Relaxed point defects in Co2MnGe (Fm-3m)

Each is one defect in a periodic cell, named by the atoms that it adds and removes. Nearby atoms may have rearranged, and its site needn't be the most stable one. Unless it was free, the lattice is the bulk crystal's, which may come from another functional.

One Co vacancy (Co31Ge16Mn16, net moment 78.3 μB), relaxed in r2SCAN:
63
Lattice="-5.6853 5.6853 -5.6853 5.6853 5.6853 -5.6853 5.6853 -5.6853 -5.6853" pbc="T T T"
Co 4.273 4.273 -15.633
Ge 2.846 2.846 -14.211
Mn 5.678 2.84 -14.206
Mn 2.84 5.678 -14.206
Co 4.255 1.42 -12.783
Co 1.42 4.255 -12.783
Co 4.257 4.257 -12.785
Ge 5.683 2.846 -11.374
Ge 2.846 5.683 -11.374
Mn 5.678 5.678 -11.368
Ge 2.813 0.029 -11.341
Mn 0.07 0.07 -11.301
Ge 0.029 2.813 -11.341
Mn 2.773 2.773 -11.301
Co 4.255 -1.413 -9.95
Co -1.413 4.255 -9.95
Co 4.305 1.421 -9.949
Co 7.107 1.421 -9.949
Co 9.908 1.421 -9.949
Co 1.421 4.305 -9.949
Co 4.255 4.255 -9.948
Co 1.421 7.107 -9.949
Co 1.421 9.908 -9.949
Ge 0.029 0.029 -8.557
Mn 2.773 0.07 -8.597
Mn 0.07 2.773 -8.597
Ge 2.813 2.813 -8.557
Ge 2.846 -2.841 -8.525
Mn 5.678 -2.836 -8.53
Ge 5.683 -0.003 -8.525
Ge -2.841 2.846 -8.525
Mn 5.687 2.85 -8.521
Mn -2.836 5.678 -8.53
Ge -0.003 5.683 -8.525
Mn 2.85 5.687 -8.521
Ge 5.682 5.682 -8.526
Co 4.273 -4.263 -7.098
Co 1.42 -1.413 -7.115
Co 4.257 -1.415 -7.113
Co -1.413 1.42 -7.115
Co 1.421 1.421 -7.066
Co 4.255 1.423 -7.115
Co 7.107 1.421 -7.107
Co -4.263 4.273 -7.098
Co -1.415 4.257 -7.113
Co 1.423 4.255 -7.115
Co 4.271 4.271 -7.1
Co 1.421 7.107 -7.107
Mn 2.84 -2.836 -5.692
Ge 2.846 -0.003 -5.687
Mn 5.678 0.002 -5.692
Mn -2.836 2.84 -5.692
Ge -0.003 2.846 -5.687
Mn 2.85 2.85 -5.683
Ge 5.682 2.845 -5.688
Mn 0.002 5.678 -5.692
Ge 2.845 5.682 -5.688
Co 1.421 -1.421 -4.264
Co -1.421 1.421 -4.264
Co 1.421 1.421 -4.264
Co 4.264 1.421 -4.264
Co 1.421 4.264 -4.264
Co 1.421 1.421 -1.462
